Relaxed structures: P63/mmc Pm(0001) on Ccce AuSn4(001)

13 cells of Pm(0001) on 4 of AuSn4(001), with [2-750] along [100]; the film is strained by +3.3% and −1.0% in the plane and −1.2% along its normal. The learned potential PET-MAD placed the film on the substrate, for up to three pairs of terminations. DFT then relaxed up to 6 Å on each side of the interface, with the rest of the substrate held and the rest of the film rigid, and the same atoms of each slab alone.

The interface (Au16Pm52Sn64), relaxed in r2SCAN+rVV10:
132
Lattice="13.0652 0 0 6.5326 11.8029 0 0 0 35.84" pbc="T T F"
Sn 5.284 1.385 6.609
Sn 11.816 1.385 6.609
Sn 4.532 4.513 6.618
Sn 11.064 4.513 6.618
Sn 8.55 7.287 6.609
Sn 15.083 7.287 6.609
Sn 7.798 10.415 6.618
Sn 14.33 10.415 6.618
Au 3.271 0.008 7.831
Au 9.804 0.008 7.831
Au 6.537 5.909 7.831
Au 13.07 5.909 7.831
Sn 1.023 1.556 8.526
Sn 7.555 1.556 8.526
Sn 8.782 4.354 8.524
Sn 15.315 4.354 8.524
Sn 4.289 7.458 8.526
Sn 10.822 7.458 8.526
Sn 12.049 10.255 8.524
Sn 18.581 10.255 8.524
Sn 4.442 1.577 9.793
Sn 10.974 1.577 9.793
Sn 5.359 4.329 9.785
Sn 11.892 4.329 9.785
Sn 7.708 7.479 9.793
Sn 14.241 7.479 9.793
Sn 8.626 10.23 9.785
Sn 15.158 10.23 9.785
Au 0 0.001 10.809
Au 6.532 0.001 10.809
Au 3.266 5.902 10.809
Au 9.799 5.902 10.809
Sn 2.198 1.545 11.877
Sn 8.73 1.545 11.877
Sn 7.601 4.356 11.877
Sn 14.134 4.356 11.877
Sn 5.464 7.447 11.877
Sn 11.997 7.447 11.877
Sn 10.867 10.258 11.877
Sn 17.4 10.258 11.877
Sn 5.464 1.545 12.973
Sn 11.997 1.545 12.973
Sn 4.335 4.356 12.973
Sn 10.867 4.356 12.973
Sn 8.73 7.447 12.973
Sn 15.263 7.447 12.973
Sn 7.601 10.258 12.973
Sn 14.134 10.258 12.973
Au 9.806 0.053 13.97
Au 13.071 5.875 13.995
Au 6.438 5.913 14.104
Au 9.854 11.788 14.12
Sn 8.565 4.223 14.925
Sn 1.113 1.51 15.02
Sn 4.464 7.777 15.011
Sn 11.896 9.983 14.991
Sn 15.214 4.259 15.147
Sn 7.645 1.434 15.217
Sn 10.865 7.192 15.15
Sn 18.524 10.568 15.196
Sn 15.21 10.125 15.895
Sn 11.49 3.637 16.067
Sn 14.217 6.913 16.306
Sn 7.54 7.315 16.262
Sn 8.921 9.95 16.339
Sn 5.024 4.301 16.37
Sn 4.37 1.274 16.529
Au 9.606 5.569 17.191
Au 13.009 11.268 17.235
Sn 1.613 0.797 17.788
Sn 4.891 7.482 17.929
Sn 10.642 1.673 17.961
Sn 17.305 10.616 18.002
Au 15.948 5.322 18.071
Sn 13.544 3.645 18.152
Sn 7.716 1.731 18.285
Sn 7.191 4.584 18.328
Sn 11.919 6.672 18.292
Sn 11.098 9.546 18.321
Au 6.958 10.037 18.431
Pm 14.599 8.827 18.826
Pm 8.139 7.342 19.583
Pm 3.481 2.662 19.682
Pm 10.52 4.229 19.93
Pm 12.448 11.69 20.289
Pm 12.876 1.333 20.383
Pm 8.977 10.774 20.439
Pm 14.063 5.468 20.545
Pm 4.779 5.782 20.519
Pm 9.374 0.261 20.572
Pm 5.156 9.264 20.698
Pm 11.536 8.068 21.04
Pm 7.156 3.179 21.081
Pm 4.031 0.531 23.159
Pm 10.893 2.348 23.22
Pm 14.569 3.144 23.191
Pm 8.6 5.251 23.205
Pm 15.586 6.977 23.248
Pm 13.278 9.672 23.221
Pm 12.01 5.784 23.42
Pm 6.102 7.568 23.369
Pm 9.41 8.753 23.412
Pm 6.937 11.355 23.402
Pm 4.874 4.037 23.453
Pm 7.543 1.268 23.568
Pm 16.613 10.429 23.559
Pm 9.632 0.708 26.269
Pm 13.149 1.615 26.269
Pm 3.602 2.523 26.269
Pm 7.119 3.431 26.269
Pm 10.637 4.339 26.269
Pm 14.154 5.247 26.269
Pm 4.607 6.155 26.269
Pm 8.124 7.063 26.269
Pm 11.642 7.971 26.269
Pm 15.159 8.879 26.269
Pm 5.612 9.787 26.269
Pm 9.129 10.695 26.269
Pm 12.647 11.603 26.269
Pm 11.618 0.118 29.062
Pm 2.071 1.026 29.062
Pm 5.588 1.934 29.062
Pm 9.106 2.842 29.062
Pm 12.623 3.749 29.062
Pm 3.076 4.657 29.062
Pm 6.593 5.565 29.062
Pm 10.111 6.473 29.062
Pm 13.628 7.381 29.062
Pm 17.146 8.289 29.062
Pm 7.598 9.197 29.062
Pm 11.116 10.105 29.062
Pm 14.633 11.013 29.062

The strained slab of P63/mmc Pm(0001) alone (Pm52), relaxed in r2SCAN+rVV10:
52
Lattice="13.0652 0 0 6.5326 11.8029 0 0 0 22.4" pbc="T T F"
Pm 5.728 0.648 7.043
Pm 9.249 1.53 7.036
Pm 12.779 2.442 7.015
Pm 3.205 3.348 7.014
Pm 6.74 4.258 7.017
Pm 10.267 5.18 7.032
Pm 13.776 6.073 7.044
Pm 4.224 6.982 7.004
Pm 7.732 7.884 7.039
Pm 11.263 8.805 7.009
Pm 14.798 9.706 7.027
Pm 18.29 10.62 7.027
Pm 8.749 11.528 7.016
Pm 13.206 0.369 9.804
Pm 3.647 1.277 9.791
Pm 7.168 2.192 9.791
Pm 10.674 3.089 9.791
Pm 14.203 3.997 9.801
Pm 4.664 4.902 9.793
Pm 8.177 5.807 9.804
Pm 11.693 6.728 9.803
Pm 15.204 7.628 9.801
Pm 5.651 8.544 9.776
Pm 9.185 9.445 9.792
Pm 12.689 10.344 9.785
Pm 16.216 11.258 9.806
Pm 7.615 0.109 12.798
Pm 11.133 1.017 12.798
Pm 1.585 1.925 12.798
Pm 5.102 2.833 12.798
Pm 8.62 3.741 12.798
Pm 12.138 4.649 12.798
Pm 15.655 5.557 12.798
Pm 6.107 6.464 12.798
Pm 9.625 7.372 12.798
Pm 13.143 8.28 12.798
Pm 16.66 9.188 12.798
Pm 7.112 10.096 12.798
Pm 10.63 11.004 12.798
Pm 13.119 0.427 15.591
Pm 3.571 1.335 15.591
Pm 7.089 2.243 15.591
Pm 10.606 3.151 15.591
Pm 14.124 4.059 15.591
Pm 4.576 4.967 15.591
Pm 8.094 5.875 15.591
Pm 11.611 6.783 15.591
Pm 15.129 7.691 15.591
Pm 5.581 8.598 15.591
Pm 9.099 9.506 15.591
Pm 12.617 10.414 15.591
Pm 16.134 11.322 15.591
